Relaxed surfaces of TcRu3 (P63/mmc)

Miller indices refer to the conventional cell with roughly a = 5.4 Å, c = 4.3 Å. A slab's termination, or an adsorbate's site, needn't be the most stable one. Unless it was free, the lattice is the bulk crystal's, which may come from another functional.

A (0001) slab (18 Ru and 6 Tc atoms), relaxed in r2SCAN:
24
Lattice="5.4282 0 0 -2.7141 4.701 0 0 0 25.1321" pbc="T T F"
Ru 0 1.58 7.303
Tc 2.714 1.567 7.326
Ru -1.346 3.911 7.303
Ru 1.346 3.911 7.303
Ru 1.365 0.788 9.339
Ru 4.064 0.788 9.339
Tc 0 3.134 9.342
Ru 2.714 3.125 9.339
Ru 0 1.569 11.488
Tc 2.714 1.567 11.504
Ru -1.356 3.917 11.488
Ru 1.356 3.917 11.488
Ru 1.359 0.784 13.644
Ru 4.07 0.784 13.644
Tc 0 3.134 13.628
Ru 2.714 3.132 13.644
Ru 0 1.576 15.793
Tc 2.714 1.567 15.79
Ru -1.349 3.913 15.793
Ru 1.349 3.913 15.793
Ru 1.368 0.79 17.829
Ru 4.06 0.79 17.829
Tc 0 3.134 17.806
Ru 2.714 3.121 17.829

A (10-10) slab (18 Ru and 6 Tc atoms), relaxed in r2SCAN:
24
Lattice="4.2769 0 0 0 5.4282 0 0 0 26.9684" pbc="T T F"
Ru 3.208 1.36 7.316
Ru 3.208 4.068 7.316
Ru 1.069 0 8.015
Tc 1.069 2.714 8.035
Tc 3.208 0 9.534
Ru 3.208 2.714 9.542
Ru 1.069 1.352 10.327
Ru 1.069 4.076 10.327
Ru 3.208 1.352 11.936
Ru 3.208 4.077 11.936
Tc 1.069 0 12.719
Ru 1.069 2.714 12.71
Tc 3.208 2.714 14.249
Ru 3.208 0 14.258
Ru 1.069 1.363 15.032
Ru 1.069 4.066 15.032
Ru 3.208 1.362 16.642
Ru 3.208 4.066 16.642
Ru 1.069 0 17.426
Tc 1.069 2.714 17.434
Tc 3.208 0 18.933
Ru 3.208 2.714 18.953
Ru 1.069 1.354 19.652
Ru 1.069 4.074 19.652

A (20-21) slab (30 Ru and 10 Tc atoms), relaxed in r2SCAN:
40
Lattice="5.4282 0 0 2.7141 9.7604 0 0 0 23.0296" pbc="T T F"
Ru 5.428 3.912 7.32
Ru 4.043 8.818 7.315
Ru 6.813 8.818 7.315
Tc 2.714 3.944 7.366
Ru 2.714 1.282 7.616
Tc 5.428 1.305 7.626
Ru 4.076 6.141 7.609
Ru 6.781 6.141 7.609
Ru 1.345 2.798 9.278
Ru 4.083 2.798 9.278
Tc 2.714 7.699 9.257
Ru 5.428 7.681 9.271
Ru 1.347 0.164 9.595
Ru 4.081 0.164 9.595
Tc 5.428 5.049 9.59
Ru 2.714 5.057 9.593
Ru 4.074 6.558 11.335
Ru 6.783 6.558 11.335
Ru 2.714 1.657 11.36
Tc 5.428 1.679 11.359
Ru 1.354 3.906 11.694
Ru 4.074 3.906 11.694
Ru 2.714 8.807 11.67
Tc 5.428 8.785 11.671
Ru 1.367 0.54 13.434
Ru 4.061 0.54 13.434
Ru 2.714 5.407 13.436
Tc 5.428 5.415 13.439
Tc 2.714 2.765 13.772
Ru 5.428 2.783 13.759
Ru 4.083 7.666 13.751
Ru 6.773 7.666 13.751
Ru 1.353 4.323 15.42
Ru 4.076 4.323 15.42
Ru 2.714 9.182 15.414
Tc 5.428 9.159 15.403
Ru 1.385 1.646 15.715
Ru 4.043 1.646 15.715
Tc 2.714 6.52 15.664
Ru 5.428 6.552 15.709

A (10-12) slab (36 Ru and 12 Tc atoms), relaxed in r2SCAN:
48
Lattice="5.4282 0 0 0 10.329 0 0 0 25.467" pbc="T T F"
Ru 1.345 0.566 7.371
Ru 4.083 0.566 7.371
Tc 0 5.02 7.719
Ru 2.714 5.013 7.679
Ru 2.714 8.849 8.265
Tc 0 8.889 8.29
Ru 1.363 2.971 8.512
Ru 4.066 2.971 8.512
Ru 1.346 6.673 9.119
Ru 4.082 6.673 9.119
Ru 0 0.792 9.498
Tc 2.714 0.766 9.492
Ru 0 4.492 10.125
Tc 2.714 4.508 10.131
Ru 1.351 8.981 10.466
Ru 4.078 8.981 10.466
Ru 1.366 2.384 11.102
Ru 4.062 2.384 11.102
Tc 0 6.823 11.425
Ru 2.714 6.828 11.412
Tc 0 0.244 12.102
Ru 2.714 0.25 12.096
Ru 1.365 4.723 12.419
Ru 4.063 4.723 12.419
Ru 1.349 8.411 13.048
Ru 4.079 8.411 13.048
Ru 0 2.555 13.371
Tc 2.714 2.56 13.365
Tc 2.714 6.31 14.042
Ru 0 6.306 14.055
Ru 1.348 0.421 14.365
Ru 4.08 0.421 14.365
Ru 1.363 4.153 15.001
Ru 4.065 4.153 15.001
Tc 0 8.625 15.336
Ru 2.714 8.642 15.342
Tc 0 2.039 15.975
Ru 2.714 2.013 15.969
Ru 1.368 6.461 16.348
Ru 4.06 6.461 16.348
Ru 1.352 10.162 16.955
Ru 4.077 10.162 16.955
Tc 2.714 4.244 17.177
Ru 0 4.285 17.202
Tc 2.714 8.113 17.748
Ru 0 8.12 17.788
Ru 1.369 2.239 18.096
Ru 4.059 2.239 18.096
